Relaxed surfaces of TaN (P-6m2)

Miller indices refer to the conventional cell with roughly a = 2.9 Å, c = 2.9 Å. A slab's termination, or an adsorbate's site, needn't be the most stable one. Unless it was free, the lattice is the bulk crystal's, which may come from another functional.

A (10-11) slab (8 N and 8 Ta atoms), relaxed in r2SCAN with the first 6 atoms held:
16
Lattice="2.9361 0 0 1.4681 3.8453 0 0 0 28.5702" pbc="T T F"
Ta 1.468 2.646 11.583
N 2.936 3.168 13.172
Ta 2.936 0.965 13.49
N 1.468 1.486 15.08
Ta 2.936 3.129 15.398
N 1.468 3.65 16.987
N 1.468 0.66 7.53
Ta 2.936 2.097 7.791
N 1.468 2.691 9.353
Ta 1.468 0.492 9.666
N 2.936 1.01 11.269
Ta 1.468 1.45 17.305
N 2.936 1.954 18.918
Ta 1.468 3.608 19.218
N 1.468 0.233 20.75
Ta 2.936 1.938 21.089

A (10-12) slab (13 N and 13 Ta atoms), relaxed in r2SCAN with the first 12 atoms held:
26
Lattice="2.9361 0 0 0 5.8467 0 0 0 30.7907" pbc="T T F"
Ta 1.468 0.635 12.05
N 1.468 2.821 12.468
Ta 0 4.27 13.304
N 0 0.609 13.723
Ta 1.468 2.058 14.559
N 1.468 4.244 14.977
Ta 0 5.693 15.814
N 0 2.032 16.232
Ta 1.468 3.481 17.068
N 1.468 5.667 17.486
Ta 0 1.269 18.323
N 0 3.455 18.741
N 1.468 0.566 7.544
Ta 0 1.527 8.31
N 0 3.627 8.828
Ta 1.468 5.046 9.434
N 1.468 1.434 10.058
Ta 0 2.871 10.817
N 0 5.049 11.192
Ta 1.468 4.91 19.584
N 1.468 1.229 19.996
Ta 0 2.68 20.833
N 0 4.862 21.247
Ta 1.468 0.477 22.139
N 1.468 2.676 22.428
Ta 0 4.154 23.232

A (31-40) slab (15 N and 15 Ta atoms), relaxed in r2SCAN with the first 12 atoms held:
30
Lattice="2.8846 0 0 0 10.5864 0 0 0 25.2434" pbc="T T F"
N 1.442 9.772 10.741
Ta 0 3.665 10.976
N 1.442 2.036 11.446
Ta 0 6.515 11.681
N 1.442 4.886 12.152
Ta 0 9.365 12.387
N 1.442 7.736 12.857
Ta 0 1.629 13.092
N 1.442 0 13.562
Ta 0 4.479 13.797
N 1.442 2.85 14.267
Ta 0 7.329 14.502
Ta 0 0.045 7.593
N 1.442 9.205 8.007
Ta 0 2.897 8.135
N 1.442 1.287 8.667
Ta 0 5.611 8.882
N 1.442 4.062 9.383
Ta 0 8.572 9.499
N 1.442 6.927 9.991
Ta 0 0.838 10.285
N 1.442 5.687 14.954
Ta 0 10.244 15.24
N 1.442 8.574 15.711
Ta 0 2.429 15.941
N 1.442 0.864 16.193
Ta 0 5.19 16.635
N 1.442 3.679 16.906
Ta 0 7.931 17.268
N 1.442 6.511 17.587

A (30-32) slab (15 N and 15 Ta atoms), relaxed in r2SCAN with the first 10 atoms held:
30
Lattice="2.9361 0 0 0 10.0374 0 0 0 25.1304" pbc="T T F"
Ta 1.468 1.199 11.104
N 0 9.563 11.104
N 1.468 5.788 11.834
Ta 0 7.461 11.834
N 0 2.013 12.565
Ta 1.468 3.686 12.565
N 1.468 8.275 13.296
Ta 0 9.948 13.296
N 0 4.5 14.027
Ta 1.468 6.173 14.027
Ta 0 9.842 7.534
N 1.468 8.397 7.555
Ta 1.468 6.202 8.232
N 0 4.713 8.255
N 1.468 0.826 8.886
Ta 0 2.513 8.851
N 0 7.061 9.661
Ta 1.468 8.74 9.674
N 1.468 3.282 10.342
Ta 0 4.977 10.372
N 1.468 0.732 14.775
Ta 0 2.406 14.751
N 0 6.982 15.467
Ta 1.468 8.671 15.468
N 1.468 3.146 16.194
Ta 0 4.851 16.294
Ta 1.468 1.113 16.912
N 0 9.432 16.887
N 1.468 5.828 17.482
Ta 0 7.383 17.584

A (11-22) slab (15 N and 15 Ta atoms), relaxed in r2SCAN:
30
Lattice="4.116 0 0 0 5.0855 0 0 0 29.3038" pbc="T T F"
N 2.281 0.794 7.482
Ta 4.069 5.043 7.505
Ta 3.059 2.587 8.454
N 1.021 3.432 8.584
Ta 2.049 0.008 9.504
N 4.114 0.836 9.493
Ta 0.971 2.552 10.527
N 3.036 3.379 10.524
Ta 4.045 0.006 11.57
N 1.995 0.847 11.57
Ta 2.996 2.544 12.59
N 0.942 3.393 12.594
Ta 1.949 0.002 13.622
N 4.007 0.851 13.625
Ta 0.901 2.547 14.652
N 2.959 3.393 14.652
Ta 3.969 0.002 15.682
N 1.912 0.851 15.678
Ta 2.923 2.544 16.714
N 0.861 3.393 16.71
Ta 1.874 0.006 17.734
N 3.924 0.847 17.734
Ta 0.832 2.552 18.776
N 2.883 3.379 18.779
Ta 3.87 0.008 19.8
N 1.805 0.836 19.81
N 0.782 3.432 20.72
Ta 2.86 2.587 20.85
N 3.638 0.794 21.821
Ta 1.85 5.043 21.798

A (21-30) slab (15 N and 15 Ta atoms), relaxed in r2SCAN with the first 10 atoms held:
30
Lattice="2.8846 0 0 0 7.7683 0 0 0 28.6754" pbc="T T F"
Ta 0 6.104 12.255
N 1.442 4.439 12.576
Ta 0 1.11 13.216
N 1.442 7.213 13.537
Ta 0 3.884 14.178
N 1.442 2.22 14.498
Ta 0 6.659 15.139
N 1.442 4.994 15.459
Ta 0 1.665 16.1
N 1.442 0 16.42
Ta 0 0.011 7.602
N 1.442 6.324 7.877
Ta 0 2.731 8.407
N 1.442 1.137 8.811
Ta 0 5.569 9.305
N 1.442 3.893 9.647
Ta 0 0.561 10.369
N 1.442 6.647 10.666
Ta 0 3.343 11.275
N 1.442 1.68 11.63
Ta 0 4.438 17.062
N 1.442 2.764 17.376
Ta 0 7.218 18.022
N 1.442 5.546 18.325
Ta 0 2.261 19.012
N 1.442 0.577 19.327
Ta 0 4.934 19.955
N 1.442 3.383 20.091
Ta 0 7.594 20.835
N 1.442 6.148 21.028

A (21-31) slab (30 N and 30 Ta atoms), relaxed in r2SCAN with the first 24 atoms held:
60
Lattice="5.8467 0 0 1.5771 8.0796 0 0 0 28.577" pbc="T T F"
N 3.661 2.524 12.009
N 4.449 6.563 12.009
Ta 5.847 2.134 12.161
Ta 6.635 6.174 12.161
N 5.084 0.186 12.921
N 5.872 4.226 12.921
Ta 2.212 3.836 13.073
Ta 3 7.876 13.073
N 1.449 1.888 13.833
N 2.237 5.928 13.833
Ta 3.635 1.499 13.985
Ta 4.423 5.539 13.985
N 3.661 3.591 14.744
N 4.449 7.63 14.744
Ta 5.847 3.201 14.896
Ta 6.635 7.241 14.896
N 5.084 1.253 15.656
N 5.872 5.293 15.656
Ta 1.423 0.863 15.808
Ta 2.212 4.903 15.808
N 1.449 2.955 16.568
N 2.237 6.995 16.568
Ta 3.635 2.566 16.72
Ta 4.423 6.605 16.72
N 6.72 6.243 7.571
Ta 2.759 5.865 7.71
Ta 2.104 1.779 7.772
N 2.3 3.798 8.405
Ta 5.269 7.446 8.435
N 3.13 7.836 8.402
Ta 4.367 3.396 8.509
N 3.655 1.457 9.243
N 4.445 5.476 9.249
Ta 5.869 1.061 9.422
Ta 6.624 5.075 9.378
N 5.866 3.138 10.185
N 6.655 7.192 10.201
Ta 3.017 6.81 10.334
Ta 2.211 2.778 10.369
N 1.453 0.82 11.11
N 2.231 4.862 11.108
Ta 3.641 0.431 11.239
Ta 4.433 4.472 11.237
N 2.867 0.607 17.468
N 3.641 4.659 17.478
Ta 5.07 0.233 17.627
Ta 5.853 4.285 17.631
N 5.077 2.298 18.377
N 5.88 6.369 18.411
Ta 1.445 1.938 18.548
Ta 2.235 6.009 18.593
N 0.639 0.077 19.284
N 1.446 4.111 19.263
Ta 4.425 7.662 19.443
Ta 3.557 3.598 19.486
N 2.956 1.635 20.027
N 3.784 5.714 20.059
Ta 4.979 1.287 20.285
Ta 5.696 5.051 20.339
N 5.056 3.29 20.91

A (11-20) slab (11 N and 11 Ta atoms), relaxed in r2SCAN:
22
Lattice="2.8846 0 0 0 5.0855 0 0 0 29.5806" pbc="T T F"
Ta 0 4.972 7.537
N 1.442 3.511 7.604
N 1.442 0.866 8.894
Ta 0 2.549 8.888
N 1.442 3.378 10.395
Ta 0 5.084 10.387
Ta 0 2.536 11.849
N 1.442 0.844 11.856
N 1.442 3.388 13.32
Ta 0 5.083 13.323
N 1.442 0.845 14.79
Ta 0 2.541 14.79
N 1.442 3.388 16.261
Ta 0 5.083 16.257
N 1.442 0.844 17.725
Ta 0 2.536 17.732
N 1.442 3.378 19.186
Ta 0 5.084 19.194
N 1.442 0.866 20.686
Ta 0 2.549 20.693
N 1.442 3.511 21.976
Ta 0 4.972 22.043
